Relaxed surfaces of Tb2Ni2Al (Immm)

Miller indices refer to the conventional cell with roughly a = 4.2 Å, b = 5.4 Å, c = 8.3 Å. A slab's termination, or an adsorbate's site, needn't be the most stable one. Unless it was free, the lattice is the bulk crystal's, which may come from another functional.

A (001) slab with Tb2 beyond the crystal's formula (Al3Ni6Tb8), relaxed in r2SCAN:
17
Lattice="4.1715 0 0 0 5.3691 0 0 0 28.6416" pbc="T T F"
Tb 0 0 7.862
Tb 2.086 2.685 8.618
Al 2.086 0 10.137
Ni 0 1.428 10.133
Ni 0 3.941 10.133
Tb 2.086 2.685 11.864
Tb 0 0 12.654
Ni 2.086 1.254 14.321
Al 0 2.685 14.321
Ni 2.086 4.115 14.321
Tb 0 0 15.988
Tb 2.086 2.685 16.777
Al 2.086 0 18.505
Ni 0 1.428 18.508
Ni 0 3.941 18.508
Tb 2.086 2.685 20.024
Tb 0 0 20.78

A (001) slab with Tb2 beyond the crystal's formula (Al6Ni12Tb14), relaxed in r2SCAN:
32
Lattice="4.1715 0 0 0 10.7382 0 0 0 28.6416" pbc="T T F"
Tb 0 0 7.935
Tb 2.086 2.874 8.593
Tb 2.086 7.864 8.593
Ni 0 1.573 10.046
Ni 0 9.165 10.046
Al 2.086 0 10.136
Ni 0 4.066 10.095
Ni 0 6.672 10.095
Al 2.086 5.369 10.257
Tb 2.086 2.663 11.862
Tb 2.086 8.075 11.862
Tb 0 0 12.603
Tb 0 5.369 12.665
Ni 2.086 1.242 14.321
Al 0 2.671 14.321
Ni 2.086 4.107 14.321
Ni 2.086 6.631 14.321
Al 0 8.067 14.321
Ni 2.086 9.496 14.321
Tb 0 0 16.039
Tb 0 5.369 15.976
Tb 2.086 2.663 16.779
Tb 2.086 8.075 16.779
Al 2.086 5.369 18.385
Al 2.086 0 18.506
Ni 0 4.066 18.547
Ni 0 6.672 18.547
Ni 0 1.573 18.596
Ni 0 9.165 18.596
Tb 2.086 2.874 20.048
Tb 2.086 7.864 20.048
Tb 0 0 20.707

A (001) slab with Al2Tb2 beyond the crystal's formula (Al8Ni12Tb14), relaxed in r2SCAN:
34
Lattice="4.1715 0 0 0 10.7382 0 0 0 28.6416" pbc="T T F"
Tb 0 0.574 7.864
Tb 0 4.795 7.864
Tb 2.086 8.054 8.531
Al 2.086 2.685 8.944
Ni 0 6.73 9.964
Ni 0 9.377 9.964
Al 2.086 0.062 10.121
Al 2.086 5.307 10.121
Ni 0 1.498 10.165
Ni 0 3.871 10.165
Tb 2.086 8.054 11.782
Tb 2.086 2.685 11.964
Tb 0 5.389 12.639
Tb 0 10.718 12.639
Ni 2.086 6.614 14.263
Al 0 8.054 14.288
Ni 2.086 9.493 14.263
Ni 2.086 1.245 14.379
Al 0 2.685 14.354
Ni 2.086 4.124 14.379
Tb 0 0.02 16.003
Tb 0 5.349 16.003
Tb 2.086 8.054 16.677
Tb 2.086 2.685 16.86
Al 2.086 5.431 18.521
Ni 0 6.867 18.477
Ni 0 9.24 18.477
Al 2.086 10.676 18.521
Ni 0 1.361 18.677
Ni 0 4.008 18.677
Al 2.086 8.054 19.697
Tb 2.086 2.685 20.111
Tb 0 5.943 20.777
Tb 0 10.164 20.777

A (001) slab with Ni2Tb2 beyond the crystal's formula (Al6Ni14Tb14), relaxed in r2SCAN:
34
Lattice="4.1715 0 0 0 10.7382 0 0 0 28.6416" pbc="T T F"
Tb 0 0.928 7.945
Tb 0 4.441 7.945
Tb 2.086 8.054 8.534
Ni 2.086 2.685 9.029
Ni 0 6.688 9.948
Ni 0 9.419 9.948
Al 2.086 0.119 10.08
Al 2.086 5.25 10.08
Ni 0 1.474 10.344
Ni 0 3.895 10.344
Tb 2.086 8.054 11.757
Tb 2.086 2.685 11.913
Tb 0 5.395 12.661
Tb 0 10.712 12.661
Al 0 2.685 14.34
Ni 2.086 6.627 14.268
Al 0 8.054 14.302
Ni 2.086 9.481 14.268
Ni 2.086 1.258 14.374
Ni 2.086 4.112 14.374
Tb 0 0.026 15.98
Tb 0 5.343 15.98
Tb 2.086 8.054 16.728
Tb 2.086 2.685 16.885
Ni 0 6.843 18.298
Ni 0 9.264 18.298
Al 2.086 5.488 18.562
Al 2.086 10.62 18.562
Ni 0 1.319 18.693
Ni 0 4.05 18.693
Ni 2.086 8.054 19.612
Tb 2.086 2.685 20.107
Tb 0 6.297 20.696
Tb 0 9.811 20.696
